Relaxed structures from a DFT study of an O vacancy near the interface of amorphous HfO2 on amorphous In2O3

They can include metastable forms and reference structures, such as a clean host or a free molecule. Learned potentials proposed many of the starting structures, and made any amorphous part.

A periodic cell (Hf40In52O157, charge +2), relaxed in r2SCAN:
249
Lattice="11 0 0 0 11 0 0 0 26.2338" pbc="T T T"
O 0.008 9.477 0.038
Hf 7.743 8.213 0.187
O 5.921 9.693 0.206
O 9.546 7.247 0.313
In 9.822 0.166 0.529
O 10.717 4.466 0.477
Hf 6.219 4.836 0.486
O 1.121 0.832 0.566
O 7.73 1.022 0.685
In 1.422 5.693 0.781
O 2.555 3.811 0.944
O 2.93 9.736 1.192
In 5.745 0.72 1.3
In 0.704 2.829 1.389
O 3.761 1.457 1.603
O 8.78 9.53 1.589
O 5.98 2.946 1.689
In 4.68 8.754 1.742
O 9.904 1.839 1.87
In 8.076 2.883 1.937
O 6.627 7.782 1.919
O 5.031 5.384 1.989
In 10.719 8.457 1.985
O 1.508 7.343 2.162
In 2.15 0.217 2.484
O 7.942 4.985 2.489
In 4.072 3.405 2.571
O 0.806 4.886 2.849
O 5.783 10.442 3.02
O 0.245 10.223 3.216
O 1.31 2.001 3.294
In 7.608 9.23 3.289
In 9.839 5.392 3.386
In 6.244 6.257 3.48
O 9.7 7.503 3.61
O 4.289 7.678 3.55
In 10.114 1.278 3.878
O 7.944 2.104 3.875
In 2.305 6.557 3.892
O 3.328 4.611 4.179
O 4.516 2.169 4.392
O 10.149 3.393 4.437
O 2.763 10.595 4.478
In 6.328 0.929 4.612
In 1.327 3.702 4.598
O 7.021 7.801 4.669
O 8.106 10.597 4.795
In 4.253 9.081 5.148
O 6.393 5.092 5.318
In 0.908 9.762 5.259
O 2.275 8.096 5.438
In 8.268 3.574 5.538
O 9.21 5.492 5.589
O 1.171 5.647 5.583
O 10.645 0.547 5.714
In 4.776 3.803 5.715
In 8.889 7.527 5.662
In 3.203 1.031 5.971
O 5.114 10.861 6.043
O 6.711 2.409 6.231
O 1.758 2.614 6.326
O 10.357 8.871 6.453
In 8.985 10.522 6.669
O 4.667 8.033 6.915
In 10.72 5.002 7.063
In 2.624 6.725 7.093
O 4.188 5.238 7.179
In 6.032 6.343 7.172
O 4.198 2.399 7.32
O 9.655 3.102 7.322
O 7.62 7.849 7.321
O 1.886 10.898 7.37
In 0.332 1.567 7.512
In 5.935 1.314 7.801
O 7.407 10.767 8.02
O 1.591 5.013 8.126
In 5.876 9.215 8.316
O 10.158 0.018 8.401
O 10.145 6.524 8.353
In 2.964 3.571 8.51
O 7.338 5.006 8.529
In 0.239 9.087 8.622
O 1.718 7.669 8.679
O 4.63 10.929 8.887
In 8.281 6.997 9.178
O 5.965 7.291 9.225
O 1.523 2.096 9.301
In 8.673 3.361 9.276
In 2.599 0.227 9.476
O 6.579 2.278 9.564
O 10.465 4.248 9.816
In 0.755 5.971 9.782
O 9.484 8.782 9.756
In 8.616 10.736 9.983
O 4.047 4.129 10.149
In 6.044 4.433 10.141
O 6.572 9.792 10.429
O 1.308 9.91 10.397
O 9.322 1.713 10.595
In 5.556 0.656 10.776
In 0.334 2.849 11.06
O 7.853 4.155 11.225
O 3.58 0.953 11.255
O 7.923 7.158 11.265
O 3.572 7.332 11.3
In 5.704 7.804 11.263
O 1.636 4.687 11.486
O 0.443 7.11 11.476
O 5.745 5.718 11.822
In 1.996 8.556 11.848
In 9.655 8.2 11.875
In 3.64 5.312 11.966
O 8.94 10.211 12.076
O 6.733 0.991 12.394
In 8.232 2.473 12.371
O 0.971 1.586 12.712
O 10.202 3.655 12.811
In 7.739 5.657 12.796
In 3.09 2.064 12.937
In 0.237 5.472 12.998
O 4.369 3.623 13.135
O 5.812 8.693 13.168
O 0.186 9.04 13.29
In 10.471 10.975 13.293
In 7.213 10.195 13.383
O 9.511 6.732 13.462
O 3.096 9.05 13.549
O 9.254 1.547 13.979
O 7.182 3.469 14.064
O 1.511 4.019 14.249
O 4.008 6.055 14.186
O 3.669 0.971 14.584
Hf 0.118 2.655 14.586
O 6.773 5.979 14.605
O 0.819 6.503 14.741
Hf 4.497 8.091 14.733
O 8.749 9.286 14.737
Hf 5.367 4.327 14.79
In 2.234 10.418 14.83
O 0.497 0.549 15.104
O 6.906 0.385 15.163
Hf 10.463 8.028 15.154
Hf 2.426 5.52 15.537
Hf 7.942 2.253 15.587
O 9.668 3.665 15.608
O 6.161 8.419 15.821
O 1.198 8.85 15.758
O 3.578 3.859 15.926
O 3.863 9.759 16.088
Hf 4.928 0.629 16.196
O 5.908 2.643 16.218
O 9.271 6.569 16.3
O 3.343 7.203 16.331
Hf 7.162 6.853 16.439
Hf 8.112 10.126 16.532
O 9.144 0.892 16.577
O 0.892 2.451 16.588
O 5.689 5.386 16.704
O 10.089 9.48 16.955
Hf 9.411 4.757 17.279
Hf 0.096 0.753 17.385
O 8.039 3.265 17.446
O 1.74 5.079 17.383
Hf 2.296 8.54 17.412
O 6.252 10.72 17.475
O 3.677 1.195 17.619
Hf 2.575 3.134 17.641
O 7.857 8.396 17.758
O 1.566 10.433 17.88
Hf 6.246 4.023 17.99
O 7.662 5.64 18.247
O 0.672 7.514 18.16
O 4.412 3.46 18.554
O 10.614 4.467 18.791
Hf 9.941 8.638 18.825
O 8.475 10.41 18.825
O 1.516 1.683 18.947
O 10.101 1.556 19.026
Hf 6.578 9.678 19.127
O 3.206 9.046 19.228
Hf 2.942 0.163 19.365
Hf 1.221 5.842 19.378
O 5.851 7.84 19.399
O 2.144 3.906 19.638
O 3.165 6.28 19.589
O 9.072 7.211 19.928
O 4.989 10.762 19.882
Hf 0.26 2.934 20.108
O 6.156 4.482 20.093
Hf 7.162 6.415 20.232
O 10.517 9.907 20.263
Hf 8.963 0.606 20.421
Hf 4.114 3.679 20.522
Hf 4.05 7.663 20.544
O 7.237 1.808 20.608
O 0.529 7.437 20.69
O 3.689 1.711 20.801
O 7.191 10.232 21.074
O 0.306 4.929 21.185
O 1.969 10.745 21.208
O 9.624 2.482 21.33
O 8.441 5.148 21.329
Hf 5.638 0.787 21.508
O 5.532 6.661 21.566
Hf 7.452 3.504 21.826
Hf 9.913 6.559 21.847
Hf 0.875 9.114 21.761
O 1.13 2.466 21.972
O 3.234 4.746 21.968
O 7.821 7.601 22.03
O 2.789 8.059 22.07
O 5.406 2.871 22.151
O 9.352 0.121 22.369
O 10.048 8.536 22.675
O 4.312 10.908 22.723
Hf 2.531 1.063 22.795
Hf 8.095 9.54 22.881
Hf 1.364 4.456 22.984
Hf 10.316 1.757 23.228
O 6.496 4.771 23.307
O 0.591 6.429 23.271
O 6.848 0.308 23.513
O 8.296 2.835 23.505
Hf 6.539 6.786 23.464
Hf 4.443 4.471 23.64
O 0.863 0.547 23.755
O 3.015 2.842 23.806
O 6.272 8.812 23.776
O 9.113 6.337 23.927
O 1.2 8.988 23.893
O 10.853 3.606 24.007
O 4.583 6.51 23.959
Hf 2.65 7.303 24.024
O 2.548 5.248 24.452
Hf 5.066 10.309 24.56
Hf 10.513 7.885 24.736
O 8.692 9.111 24.837
O 3.168 0.435 24.863
O 9.415 1.126 24.983
Hf 7.467 1.706 24.963
O 3.572 8.893 24.97
In 9.418 4.67 25.114
O 5.471 1.244 25.453
O 4.905 3.985 25.563
Hf 1.893 10.069 25.605
O 6.829 6.517 25.667
O 1.323 7.264 25.674
In 3.491 2.305 25.846
O 7.827 3.651 26.052

A periodic cell (Hf40In52O157, charge +2), relaxed in r2SCAN:
249
Lattice="11 0 0 0 11 0 0 0 26.2338" pbc="T T T"
O 10.894 9.474 0.101
O 9.454 7.146 0.195
O 5.784 9.518 0.344
O 0.008 4.556 0.379
Hf 6.298 5.056 0.386
In 1.863 5.564 0.408
In 9.928 0.291 0.538
O 1.141 0.772 0.584
O 7.768 0.9 0.719
O 2.702 3.625 0.966
O 6.321 7.015 1.322
O 2.828 9.521 1.299
In 5.754 0.399 1.421
In 0.77 2.908 1.458
O 3.787 1.267 1.614
In 4.444 8.146 1.571
O 8.343 9.177 1.653
O 3.028 6.623 1.795
In 10.3 8.371 1.842
O 9.948 1.951 1.867
In 8.002 2.74 2.112
O 5.503 4.68 2.167
In 2.172 0.134 2.489
O 6.095 2.109 2.623
In 4.158 3.113 2.697
O 8.229 4.761 2.701
O 0.924 4.723 2.843
O 0.053 10.217 3.02
O 1.394 1.916 3.293
O 5.574 10.357 3.252
O 0.043 7.295 3.417
In 10.037 5.335 3.544
In 6.54 5.972 3.5
In 7.213 9.04 3.451
O 5.228 7.788 3.619
In 2.114 6.32 3.657
In 10.316 1.268 3.88
O 8.247 1.853 4.095
O 8.147 7.309 4.057
O 3.396 4.483 4.196
O 2.581 10.486 4.542
In 6.276 0.943 4.572
O 4.298 1.98 4.641
O 10.376 3.298 4.62
In 1.494 3.561 4.672
In 0.732 9.364 4.86
In 4.211 9.064 4.965
O 7.693 10.312 5.017
O 2.361 7.897 5.051
O 6.366 5.086 5.427
In 8.376 3.389 5.572
O 9.263 5.314 5.572
O 1.171 5.537 5.588
O 10.662 0.381 5.702
In 4.77 3.717 5.781
In 9.02 7.284 6.026
In 3.124 0.861 6.143
O 6.642 2.392 6.207
O 4.999 10.681 6.226
O 10.372 8.823 6.372
O 1.745 2.534 6.462
In 8.936 10.464 6.618
O 4.492 7.906 6.759
In 2.559 6.665 6.923
In 10.746 4.82 7.073
O 7.407 7.863 7.143
O 4.098 5.144 7.226
In 5.888 6.297 7.234
O 4.165 2.324 7.442
O 9.583 3.016 7.412
In 0.281 1.492 7.531
O 1.849 10.876 7.659
In 5.944 1.339 7.869
O 9.884 6.488 8.046
In 5.645 9.32 7.958
O 7.35 10.738 8.071
O 1.541 5.01 8.152
O 10.051 0.028 8.374
In 2.929 3.576 8.545
O 1.58 7.655 8.477
O 7.206 5.126 8.617
In 0.351 9.287 8.587
O 4.654 10.948 9.046
In 8.155 7.143 9.127
O 5.907 7.612 9.166
In 8.607 3.457 9.326
O 1.441 2.156 9.363
In 2.61 0.346 9.644
O 6.58 2.359 9.596
In 0.68 6.086 9.698
O 9.505 8.798 9.664
O 10.381 4.406 9.824
In 8.566 10.773 9.976
O 3.985 4.175 10.194
In 5.976 4.446 10.226
O 1.302 9.957 10.451
O 9.301 1.809 10.598
O 6.643 9.976 10.84
In 5.546 0.785 10.882
In 0.29 2.941 11.041
O 7.873 7.284 11.22
In 5.63 7.982 11.221
O 7.803 4.255 11.286
O 3.511 7.425 11.258
O 3.571 1.118 11.358
O 0.4 7.17 11.419
O 1.591 4.77 11.476
O 5.688 5.875 11.768
In 9.636 8.274 11.814
In 1.948 8.601 11.901
In 3.595 5.417 11.964
O 9.012 10.302 12.041
In 8.251 2.582 12.414
O 6.705 1.189 12.505
O 0.928 1.642 12.712
O 10.19 3.709 12.819
In 7.647 5.828 12.771
In 3.01 2.243 13.032
In 0.19 5.536 12.953
O 4.4 3.723 13.122
O 5.799 8.699 13.213
In 7.181 10.264 13.235
In 10.492 0.036 13.275
O 0.167 9.068 13.281
O 9.47 6.804 13.416
O 3.093 9.098 13.567
O 9.249 1.595 14.002
O 7.178 3.553 14.141
O 1.554 3.998 14.205
O 3.948 6.116 14.17
O 3.632 1.048 14.609
Hf 0.098 2.695 14.586
O 6.678 6.077 14.592
O 0.762 6.495 14.73
Hf 4.501 8.127 14.736
O 8.705 9.319 14.683
Hf 5.359 4.373 14.8
In 2.224 10.475 14.83
O 6.872 0.4 15.147
O 0.478 0.592 15.112
Hf 10.411 8.071 15.119
Hf 2.397 5.555 15.521
Hf 7.911 2.263 15.592
O 9.664 3.696 15.62
O 1.163 8.88 15.715
O 3.559 3.903 15.931
O 6.146 8.476 15.871
O 3.834 9.797 16.097
Hf 4.913 0.665 16.191
O 5.878 2.659 16.244
O 9.217 6.588 16.272
O 3.313 7.223 16.342
Hf 7.13 6.886 16.449
Hf 8.061 10.125 16.481
O 9.104 0.893 16.588
O 0.868 2.495 16.592
O 5.677 5.409 16.716
O 10.035 9.462 16.912
Hf 9.392 4.786 17.272
Hf 0.054 0.808 17.38
O 8.024 3.293 17.447
O 1.71 5.108 17.378
Hf 2.248 8.58 17.367
O 6.24 10.768 17.488
O 3.648 1.229 17.623
Hf 2.554 3.171 17.642
O 7.836 8.423 17.776
O 1.506 10.476 17.856
Hf 6.221 4.033 17.995
O 0.641 7.54 18.137
O 7.643 5.664 18.249
O 4.379 3.501 18.567
O 10.586 4.503 18.802
Hf 9.908 8.678 18.805
O 1.477 1.723 18.95
O 8.466 10.425 18.853
O 10.066 1.595 19.044
Hf 6.564 9.718 19.127
O 3.132 9.075 19.198
Hf 2.893 0.202 19.339
Hf 1.198 5.875 19.356
O 5.822 7.881 19.364
O 3.15 6.266 19.607
O 2.108 3.939 19.652
O 9.069 7.235 19.924
O 4.929 10.763 19.871
Hf 0.228 2.973 20.119
O 6.136 4.503 20.089
Hf 7.152 6.447 20.184
O 10.517 9.935 20.252
Hf 8.924 0.644 20.433
Hf 4.072 3.737 20.535
Hf 4.015 7.713 20.479
O 7.187 1.827 20.595
O 0.549 7.459 20.671
O 3.667 1.747 20.771
O 7.124 10.28 21.108
O 0.27 4.961 21.204
O 1.958 10.793 21.218
O 9.565 2.548 21.335
O 8.387 5.21 21.343
Hf 5.559 0.825 21.463
O 5.475 6.683 21.491
Hf 0.865 9.147 21.733
Hf 7.421 3.525 21.815
Hf 9.924 6.575 21.822
O 1.106 2.533 21.997
O 7.757 7.694 22.009
O 5.356 2.879 22.149
O 3.195 4.745 22.052
O 2.825 8.139 22.052
O 9.314 0.166 22.376
O 10.052 8.563 22.636
Hf 2.462 1.061 22.838
O 4.329 10.935 22.773
Hf 8.1 9.578 22.91
Hf 1.311 4.486 23.004
Hf 10.244 1.855 23.248
O 6.431 4.774 23.233
O 0.732 6.505 23.225
Hf 6.456 6.787 23.331
O 8.155 2.778 23.504
O 6.853 0.232 23.671
O 0.783 0.647 23.746
Hf 4.441 4.404 23.689
O 9.308 6.345 23.845
O 3.044 2.791 23.877
O 4.539 6.48 23.945
O 1.202 9.065 23.876
O 10.729 3.727 23.985
Hf 2.636 7.339 23.968
O 6.358 8.739 24.067
O 2.512 5.243 24.571
Hf 5.035 10.31 24.597
Hf 10.502 7.918 24.69
O 8.767 9.15 24.823
O 3.114 0.316 24.909
O 9.411 1.226 25.017
Hf 7.443 1.696 25.039
O 3.596 8.828 25.008
In 9.446 4.884 25.329
O 7.091 6.411 25.296
O 5.461 1.162 25.592
O 4.98 3.989 25.614
O 1.343 7.426 25.71
Hf 1.875 9.922 25.733
In 3.509 2.169 25.899
O 7.802 3.701 26.217
Hf 7.498 8.232 26.192

A periodic cell (Hf40In52O157, charge +2), relaxed in r2SCAN:
249
Lattice="11 0 0 0 11 0 0 0 26.2338" pbc="T T T"
Hf 7.468 8.273 0.002
O 10.964 9.475 0.09
O 9.428 7.206 0.25
O 5.783 9.65 0.268
In 9.705 0.112 0.49
O 1.199 0.817 0.501
Hf 6.24 4.755 0.482
O 10.853 4.509 0.55
In 1.735 5.581 0.577
O 7.689 0.962 0.681
O 2.618 3.657 0.953
O 2.871 9.683 1.22
In 5.72 0.584 1.345
In 0.718 2.747 1.282
O 8.598 9.48 1.522
O 3.79 1.371 1.639
In 4.412 8.276 1.591
O 6.026 2.841 1.673
O 2.847 6.897 1.724
O 9.914 1.783 1.815
O 6.529 7.719 1.808
In 10.437 8.43 1.865
In 8.095 2.832 1.972
O 5.161 5.243 2.058
In 2.174 0.198 2.483
O 8.081 4.932 2.513
In 4.144 3.301 2.599
O 1.025 5.156 2.853
O 0.208 10.201 3.058
O 1.327 2.019 3.22
In 7.404 9.248 3.226
O 5.739 10.513 3.151
In 9.992 5.381 3.347
In 6.364 6.187 3.474
O 10.266 7.464 3.656
O 4.544 7.636 3.706
In 10.208 1.307 3.848
In 2.541 6.467 3.753
O 8.029 2.074 3.927
O 3.427 4.521 4.198
O 10.257 3.413 4.344
O 4.548 2.114 4.438
In 1.414 3.716 4.548
O 7.438 7.635 4.453
O 2.671 10.585 4.513
In 6.356 0.915 4.68
O 8.028 10.505 4.82
In 0.8 9.574 5.015
In 4.213 9.112 5.13
O 6.448 5.068 5.346
O 2.273 8.021 5.255
In 8.306 3.582 5.505
O 9.312 5.449 5.525
O 1.266 5.582 5.617
O 10.678 0.473 5.652
In 4.826 3.767 5.745
In 9.045 7.464 5.722
In 3.175 0.985 6.032
O 5.075 10.839 6.116
O 6.743 2.413 6.261
O 1.746 2.573 6.281
O 10.404 8.878 6.449
In 8.982 10.507 6.635
O 4.638 8.028 6.891
In 10.792 4.935 7.032
In 2.614 6.702 7.019
O 4.207 5.223 7.184
In 6.027 6.345 7.178
O 7.617 7.837 7.245
O 4.189 2.389 7.349
O 9.672 3.086 7.296
In 0.344 1.547 7.483
O 1.886 10.914 7.529
In 5.943 1.331 7.836
O 7.4 10.758 8.01
O 1.615 5.014 8.165
O 10.114 6.483 8.245
In 5.832 9.249 8.275
O 10.126 0.055 8.365
In 2.995 3.595 8.545
O 7.34 5.023 8.545
O 1.699 7.683 8.595
In 0.347 9.224 8.583
O 4.641 10.96 8.945
In 8.298 7.039 9.128
O 5.986 7.348 9.2
O 1.511 2.149 9.316
In 8.682 3.381 9.265
In 2.615 0.307 9.556
O 6.602 2.296 9.587
In 0.716 6.032 9.729
O 9.552 8.797 9.705
O 10.443 4.3 9.839
In 8.618 10.737 9.962
O 4.076 4.141 10.181
In 6.067 4.452 10.161
O 6.59 9.817 10.449
O 1.328 9.945 10.433
O 9.33 1.729 10.591
In 5.571 0.678 10.813
In 0.337 2.885 11.052
O 7.95 7.182 11.226
In 5.724 7.846 11.245
O 3.6 1.017 11.31
O 7.862 4.176 11.251
O 3.59 7.365 11.295
O 1.647 4.702 11.492
O 0.463 7.122 11.459
O 5.758 5.765 11.82
In 9.68 8.22 11.831
In 2.008 8.569 11.853
In 3.65 5.344 11.961
O 8.951 10.219 12.065
O 6.749 1.007 12.426
In 8.244 2.489 12.376
O 0.959 1.601 12.71
O 10.204 3.668 12.826
In 7.743 5.702 12.783
In 3.061 2.128 12.984
In 0.248 5.479 12.976
O 4.381 3.657 13.145
O 5.818 8.699 13.179
In 10.49 -0.001 13.257
O 0.183 9.05 13.286
O 9.522 6.759 13.444
In 7.228 10.2 13.387
O 3.091 9.062 13.563
O 9.249 1.548 13.987
O 7.169 3.464 14.084
O 4.006 6.071 14.197
O 1.529 3.996 14.25
O 3.647 0.99 14.605
Hf 0.104 2.66 14.593
O 6.786 5.982 14.609
O 0.813 6.49 14.734
Hf 4.492 8.099 14.735
Hf 5.374 4.335 14.796
O 8.729 9.275 14.761
In 2.219 10.427 14.838
O 0.482 0.554 15.104
Hf 10.446 8.02 15.128
O 6.891 0.384 15.179
Hf 2.423 5.52 15.543
Hf 7.924 2.253 15.594
O 9.657 3.667 15.62
O 6.146 8.419 15.842
O 1.168 8.848 15.756
O 3.571 3.863 15.944
O 3.844 9.765 16.098
Hf 4.911 0.635 16.206
O 5.891 2.645 16.237
O 9.264 6.572 16.305
O 3.325 7.209 16.34
Hf 7.154 6.856 16.444
Hf 8.094 10.129 16.548
O 9.12 0.898 16.593
O 0.87 2.452 16.6
O 5.68 5.393 16.71
O 10.079 9.518 16.991
Hf 9.396 4.758 17.285
Hf 0.068 0.747 17.391
O 1.725 5.085 17.394
Hf 2.268 8.544 17.407
O 8.017 3.275 17.455
O 6.231 10.716 17.488
O 3.659 1.205 17.631
Hf 2.553 3.135 17.647
O 7.849 8.395 17.78
O 1.558 10.442 17.869
Hf 6.218 4.025 17.999
O 0.652 7.516 18.177
O 7.645 5.645 18.26
O 4.382 3.471 18.578
O 10.59 4.473 18.809
Hf 9.916 8.64 18.835
O 8.439 10.411 18.854
O 10.076 1.546 19.042
O 1.488 1.683 18.959
Hf 6.549 9.683 19.145
O 3.164 9.032 19.24
Hf 2.907 0.167 19.363
Hf 1.194 5.842 19.392
O 5.817 7.845 19.414
O 3.15 6.237 19.637
O 2.105 3.904 19.658
O 4.948 10.769 19.874
O 9.052 7.209 19.96
Hf 0.227 2.933 20.119
O 6.125 4.493 20.102
Hf 7.139 6.426 20.226
O 10.498 9.904 20.269
Hf 8.922 0.615 20.436
Hf 4.059 3.704 20.541
O 7.186 1.803 20.598
Hf 4.013 7.661 20.55
O 0.518 7.428 20.708
O 3.646 1.719 20.809
O 7.133 10.237 21.109
O 0.264 4.929 21.216
O 1.94 10.748 21.214
O 9.575 2.502 21.324
O 8.379 5.177 21.378
Hf 5.581 0.786 21.498
O 5.494 6.652 21.574
Hf 7.398 3.499 21.812
Hf 0.847 9.118 21.767
Hf 9.89 6.551 21.862
O 1.081 2.494 22.004
O 3.17 4.735 22.037
O 7.739 7.653 22.044
O 2.771 8.063 22.09
O 5.35 2.869 22.157
O 9.316 0.127 22.377
O 10.021 8.532 22.669
O 4.299 10.856 22.721
Hf 2.476 1.044 22.811
Hf 8.093 9.545 22.926
Hf 1.3 4.446 23.028
Hf 10.247 1.799 23.242
O 6.448 4.724 23.334
O 0.58 6.43 23.293
O 8.182 2.721 23.445
Hf 6.501 6.724 23.438
O 6.806 0.215 23.581
O 0.797 0.581 23.737
Hf 4.404 4.425 23.68
O 2.972 2.812 23.85
O 9.074 6.371 23.924
O 4.528 6.472 23.949
O 1.175 9.009 23.897
O 10.737 3.668 24.04
Hf 2.598 7.304 24.035
O 6.415 8.691 24.134
O 2.478 5.233 24.582
Hf 5.034 10.292 24.578
Hf 10.465 7.914 24.741
O 3.14 0.353 24.834
O 8.777 9.234 24.874
O 9.378 1.171 24.998
Hf 7.417 1.704 24.983
O 3.56 8.828 25.004
In 9.457 4.852 25.303
O 5.427 1.18 25.474
O 4.907 3.912 25.578
O 6.789 6.424 25.64
O 1.242 7.321 25.713
Hf 1.873 10.017 25.673
In 3.481 2.192 25.87
O 7.888 3.637 26.061

A periodic cell (Hf40In52O157, charge +1, net moment 1 μB), relaxed in r2SCAN:
249
Lattice="11 0 0 0 11 0 0 0 26.2338" pbc="T T T"
O 0.012 9.477 0.03
Hf 7.758 8.216 0.204
O 5.939 9.689 0.2
O 9.559 7.245 0.309
In 9.842 0.178 0.538
O 10.737 4.466 0.462
Hf 6.237 4.847 0.51
O 1.123 0.829 0.573
O 7.741 1.027 0.686
In 1.431 5.698 0.801
O 2.568 3.811 0.946
O 2.937 9.737 1.197
In 5.759 0.724 1.31
In 0.713 2.839 1.413
O 3.772 1.454 1.604
O 8.792 9.538 1.583
O 5.988 2.951 1.683
In 4.695 8.763 1.756
O 9.912 1.845 1.879
In 8.086 2.892 1.941
O 6.642 7.782 1.926
O 5.029 5.391 1.992
In 10.729 8.464 1.997
O 1.506 7.34 2.181
In 2.16 0.22 2.499
O 7.934 5.001 2.453
In 4.08 3.404 2.582
O 0.794 4.87 2.841
O 5.802 10.438 3.016
O 0.253 10.226 3.217
O 1.323 2.001 3.303
In 7.634 9.23 3.3
In 9.83 5.399 3.39
In 6.233 6.27 3.497
O 9.669 7.517 3.601
O 4.3 7.675 3.556
In 10.095 1.272 3.894
O 7.937 2.124 3.876
In 2.324 6.563 3.91
O 3.333 4.609 4.185
O 4.53 2.167 4.394
O 10.15 3.392 4.447
O 2.781 10.592 4.484
In 6.339 0.93 4.62
In 1.33 3.702 4.607
O 7.007 7.823 4.687
O 8.149 10.625 4.779
In 4.275 9.075 5.163
O 6.399 5.095 5.325
In 0.92 9.764 5.265
O 2.288 8.101 5.453
In 8.274 3.58 5.555
O 9.213 5.505 5.583
O 1.178 5.652 5.582
O 10.669 0.554 5.726
In 4.783 3.799 5.724
In 8.886 7.539 5.675
In 3.216 1.028 5.983
O 5.134 10.857 6.055
O 6.723 2.407 6.243
O 1.779 2.621 6.337
O 10.364 8.876 6.464
In 9 10.534 6.676
O 4.668 8.024 6.937
In 10.729 5.016 7.057
In 2.639 6.737 7.112
O 4.193 5.228 7.198
In 6.037 6.335 7.189
O 4.213 2.393 7.335
O 9.671 3.115 7.338
O 7.619 7.853 7.337
O 1.899 10.902 7.395
In 0.348 1.581 7.524
In 5.952 1.314 7.815
O 7.423 10.765 8.037
O 1.596 5.021 8.137
In 5.888 9.211 8.326
O 10.171 0.03 8.415
O 10.152 6.527 8.358
In 2.98 3.584 8.512
O 7.353 5.007 8.545
In 0.26 9.108 8.626
O 1.73 7.678 8.705
O 4.646 10.926 8.906
In 8.292 7.002 9.188
O 5.977 7.288 9.246
O 1.537 2.11 9.322
In 8.69 3.365 9.287
In 2.613 0.238 9.488
O 6.595 2.279 9.585
In 0.756 5.983 9.788
O 9.505 8.785 9.77
O 10.464 4.27 9.858
In 8.632 10.739 9.988
O 4.059 4.128 10.167
In 6.057 4.436 10.152
O 1.312 9.93 10.423
O 6.588 9.789 10.456
O 9.343 1.717 10.62
In 5.574 0.656 10.786
In 0.351 2.858 11.069
O 7.863 4.158 11.247
O 3.597 0.944 11.277
O 7.939 7.165 11.282
O 3.592 7.338 11.322
In 5.721 7.811 11.278
O 1.651 4.691 11.506
O 0.463 7.116 11.495
O 5.76 5.721 11.841
In 2.015 8.564 11.846
In 9.673 8.206 11.881
In 3.655 5.314 11.97
O 8.953 10.217 12.092
O 6.737 0.997 12.418
In 8.242 2.473 12.382
O 0.988 1.595 12.728
O 10.217 3.659 12.836
In 7.756 5.663 12.805
In 3.111 2.066 12.943
In 0.252 5.478 13.006
O 4.38 3.63 13.155
O 5.825 8.693 13.194
O 0.191 9.051 13.311
In 10.501 10.997 13.271
In 7.227 10.197 13.392
O 9.528 6.74 13.477
O 3.101 9.053 13.562
O 9.265 1.548 13.992
O 7.191 3.47 14.082
O 4.025 6.059 14.205
O 1.522 4.024 14.271
O 3.677 0.976 14.6
Hf 0.129 2.661 14.597
O 6.796 5.98 14.62
Hf 4.504 8.092 14.743
Hf 5.381 4.333 14.801
O 0.833 6.508 14.753
O 8.738 9.265 14.765
In 2.24 10.422 14.838
O 0.505 0.552 15.114
O 6.916 0.388 15.178
Hf 10.473 8.033 15.157
Hf 2.438 5.523 15.548
Hf 7.952 2.256 15.597
O 9.679 3.667 15.624
O 1.207 8.854 15.771
O 3.592 3.863 15.943
O 6.152 8.412 15.852
O 3.867 9.765 16.102
Hf 4.937 0.632 16.206
O 5.918 2.645 16.233
O 9.288 6.573 16.316
O 3.35 7.206 16.347
Hf 7.175 6.858 16.45
Hf 8.124 10.133 16.544
O 9.154 0.899 16.59
O 0.905 2.453 16.601
O 5.7 5.391 16.716
O 10.107 9.501 16.971
Hf 9.421 4.762 17.291
Hf 0.106 0.752 17.391
O 1.75 5.082 17.394
Hf 2.308 8.545 17.421
O 8.048 3.269 17.459
O 6.26 10.721 17.487
O 3.691 1.199 17.633
Hf 2.587 3.137 17.651
O 7.876 8.402 17.766
O 1.579 10.438 17.892
Hf 6.256 4.027 18
O 0.682 7.519 18.17
O 7.673 5.644 18.258
O 4.425 3.462 18.566
O 10.625 4.471 18.8
Hf 9.954 8.643 18.832
O 8.483 10.417 18.834
O 10.114 1.558 19.032
O 1.53 1.686 18.959
Hf 6.589 9.681 19.136
O 3.219 9.052 19.237
Hf 2.955 0.167 19.377
Hf 1.233 5.846 19.387
O 5.863 7.841 19.4
O 2.158 3.911 19.646
O 3.175 6.29 19.594
O 9.082 7.218 19.935
O 5.001 10.761 19.896
Hf 0.274 2.937 20.115
O 6.166 4.486 20.104
Hf 7.173 6.421 20.245
O 10.528 9.912 20.269
Hf 8.974 0.611 20.427
Hf 4.128 3.677 20.534
O 7.247 1.811 20.61
Hf 4.062 7.669 20.552
O 0.541 7.441 20.698
O 3.701 1.712 20.81
O 7.203 10.234 21.079
O 0.321 4.934 21.19
O 1.979 10.748 21.216
O 9.635 2.486 21.334
O 8.459 5.148 21.326
Hf 5.654 0.787 21.524
O 5.543 6.673 21.571
Hf 7.464 3.507 21.828
Hf 0.887 9.118 21.771
Hf 9.924 6.563 21.855
O 1.144 2.471 21.976
O 3.249 4.75 21.972
O 7.834 7.601 22.036
O 2.8 8.063 22.076
O 5.42 2.869 22.16
O 9.36 0.125 22.372
O 10.059 8.541 22.68
O 4.318 10.912 22.729
Hf 2.541 1.067 22.806
Hf 8.103 9.544 22.887
Hf 1.378 4.459 22.99
Hf 10.323 1.762 23.235
O 6.507 4.782 23.293
O 0.602 6.433 23.277
O 6.855 0.316 23.511
O 8.303 2.835 23.505
Hf 6.553 6.795 23.48
Hf 4.457 4.477 23.651
O 0.868 0.553 23.755
O 3.027 2.847 23.811
O 6.269 8.823 23.754
O 9.122 6.339 23.925
O 1.213 8.993 23.898
O 10.857 3.614 23.999
O 4.596 6.516 23.966
Hf 2.66 7.308 24.034
O 2.563 5.253 24.452
Hf 5.074 10.31 24.569
Hf 10.525 7.888 24.744
O 8.689 9.102 24.835
O 3.173 0.441 24.868
O 9.421 1.125 24.983
Hf 7.474 1.715 24.973
O 3.583 8.898 24.974
In 9.428 4.679 25.122
O 5.48 1.244 25.456
O 4.93 3.993 25.566
Hf 1.903 10.073 25.622
O 6.842 6.522 25.666
O 1.336 7.266 25.68
In 3.506 2.313 25.856
O 7.836 3.652 26.045
